Relaxed crystal structures

Sr2Al6O11 (Pnnm), relaxed in PBE0:
{"group": "Pnnm", "cell": {"a": 4.882, "b": 21.953, "c": 8.399}, "sites": [["Sr", "4g", 0.0424, 0.1545, 0], ["Sr", "4g", 0.3804, 0.6382, 0], ["Al", "2a", 0, 0, 0], ["Al", "2c", 0, 0.5, 0], ["Al", "4e", 0, 0, 0.3332], ["Al", "8h", 0.0088, 0.4258, 0.3209], ["Al", "8h", 0.1183, 0.2862, 0.2053], ["O", "4g", 0.0626, 0.2972, 0], ["O", "4g", 0.3297, 0.4552, 0], ["O", "4g", 0.327, 0.0559, 0], ["O", "8h", 0.0037, 0.6534, 0.3179], ["O", "8h", 0.0261, 0.7841, 0.2616], ["O", "8h", 0.1506, 0.9515, 0.163], ["O", "8h", 0.1772, 0.5481, 0.1582]]}

Sr2Ga6O11 (Pnnm), relaxed in PBE0:
{"group": "Pnnm", "cell": {"a": 5.095, "b": 22.097, "c": 8.712}, "sites": [["Sr", "4g", 0.0563, 0.1548, 0], ["Sr", "4g", 0.3769, 0.64, 0], ["Ga", "2a", 0, 0, 0], ["Ga", "2c", 0, 0.5, 0], ["Ga", "4e", 0, 0, 0.3334], ["Ga", "8h", 0.011, 0.4251, 0.3215], ["Ga", "8h", 0.1163, 0.2848, 0.2068], ["O", "4g", 0.0386, 0.2949, 0], ["O", "4g", 0.3314, 0.453, 0], ["O", "4g", 0.3247, 0.0548, 0], ["O", "8h", 0.0245, 0.657, 0.3281], ["O", "8h", 0.0254, 0.789, 0.2648], ["O", "8h", 0.1427, 0.9483, 0.1633], ["O", "8h", 0.1777, 0.55, 0.1559]]}

Ba2Ga6O11 (Pnnm), relaxed in PBE0:
{"group": "Pnnm", "cell": {"a": 5.101, "b": 23.019, "c": 8.803}, "sites": [["Ba", "4g", 0.0368, 0.1547, 0], ["Ba", "4g", 0.3919, 0.6397, 0], ["Ga", "2a", 0, 0, 0], ["Ga", "2c", 0, 0.5, 0], ["Ga", "4e", 0, 0, 0.3329], ["Ga", "8h", 0.0103, 0.4272, 0.3206], ["Ga", "8h", 0.1135, 0.2869, 0.2057], ["O", "4g", 0.0614, 0.2996, 0], ["O", "4g", 0.3277, 0.0549, 0], ["O", "4g", 0.3286, 0.4562, 0], ["O", "8h", 0.0068, 0.6528, 0.3202], ["O", "8h", 0.0293, 0.7834, 0.2616], ["O", "8h", 0.1454, 0.9513, 0.1631], ["O", "8h", 0.1775, 0.548, 0.1576]]}

Ca2Al6O11 (Pnnm), relaxed in PBE0:
{"group": "Pnnm", "cell": {"a": 4.867, "b": 21.316, "c": 8.324}, "sites": [["Ca", "4g", 0.073, 0.155, 0], ["Ca", "4g", 0.3688, 0.6362, 0], ["Al", "2a", 0, 0, 0], ["Al", "2c", 0, 0.5, 0], ["Al", "4e", 0, 0, 0.333], ["Al", "8h", 0.0084, 0.4242, 0.3216], ["Al", "8h", 0.1148, 0.2854, 0.2061], ["O", "4g", 0.0454, 0.2975, 0], ["O", "4g", 0.3329, 0.4527, 0], ["O", "4g", 0.3235, 0.0558, 0], ["O", "8h", 0.0246, 0.6564, 0.3251], ["O", "8h", 0.0283, 0.788, 0.2605], ["O", "8h", 0.1498, 0.9498, 0.1635], ["O", "8h", 0.1773, 0.5496, 0.1564]]}

Ba2Al6O11 (Pnnm), relaxed in PBE0:
{"group": "Pnnm", "cell": {"a": 4.921, "b": 22.734, "c": 8.479}, "sites": [["Ba", "4g", 0.0313, 0.1556, 0], ["Ba", "4g", 0.392, 0.6385, 0], ["Al", "2a", 0, 0, 0], ["Al", "2c", 0, 0.5, 0], ["Al", "4e", 0, 0, 0.3328], ["Al", "8h", 0.011, 0.4275, 0.3194], ["Al", "8h", 0.1132, 0.287, 0.2039], ["O", "4g", 0.0665, 0.2959, 0], ["O", "4g", 0.3277, 0.4578, 0], ["O", "4g", 0.3337, 0.0566, 0], ["O", "8h", -0.011, 0.6499, 0.306], ["O", "8h", 0.0369, 0.7793, 0.2632], ["O", "8h", 0.1521, 0.9539, 0.1625], ["O", "8h", 0.1763, 0.5462, 0.16]]}

Sr2Ga6O11 (Pnnm), relaxed in r2SCAN:
{"group": "Pnnm", "cell": {"a": 5.09, "b": 22.007, "c": 8.713}, "sites": [["Sr", "4g", 0.0498, 0.155, 0], ["Sr", "4g", 0.3788, 0.6407, 0], ["Ga", "2a", 0, 0, 0], ["Ga", "2c", 0, 0.5, 0], ["Ga", "4e", 0, 0, 0.3331], ["Ga", "8h", 0.0109, 0.425, 0.3217], ["Ga", "8h", 0.1177, 0.2845, 0.2069], ["O", "4g", 0.0373, 0.2933, 0], ["O", "4g", 0.3306, 0.4526, 0], ["O", "4g", 0.3243, 0.0545, 0], ["O", "8h", 0.0236, 0.6575, 0.3297], ["O", "8h", 0.0231, 0.7896, 0.2664], ["O", "8h", 0.1414, 0.9478, 0.1633], ["O", "8h", 0.178, 0.5503, 0.1559]]}

Ca2Ga6O11 (Pnnm), relaxed in PBE0:
{"group": "Pnnm", "cell": {"a": 5.095, "b": 21.301, "c": 8.63}, "sites": [["Ca", "4g", 0.0822, 0.1553, 0], ["Ca", "4g", 0.3663, 0.6397, 0], ["Ga", "2a", 0, 0, 0], ["Ga", "2c", 0, 0.5, 0], ["Ga", "4e", 0, 0, 0.3336], ["Ga", "8h", 0.0121, 0.4229, 0.3217], ["Ga", "8h", 0.1158, 0.2824, 0.2068], ["O", "4g", 0.0129, 0.2893, 0], ["O", "4g", 0.3355, 0.4498, 0], ["O", "4g", 0.3222, 0.0556, 0], ["O", "8h", 0.0421, 0.6611, 0.3328], ["O", "8h", 0.0282, 0.7941, 0.27], ["O", "8h", 0.142, 0.9462, 0.1634], ["O", "8h", 0.1776, 0.5521, 0.154]]}
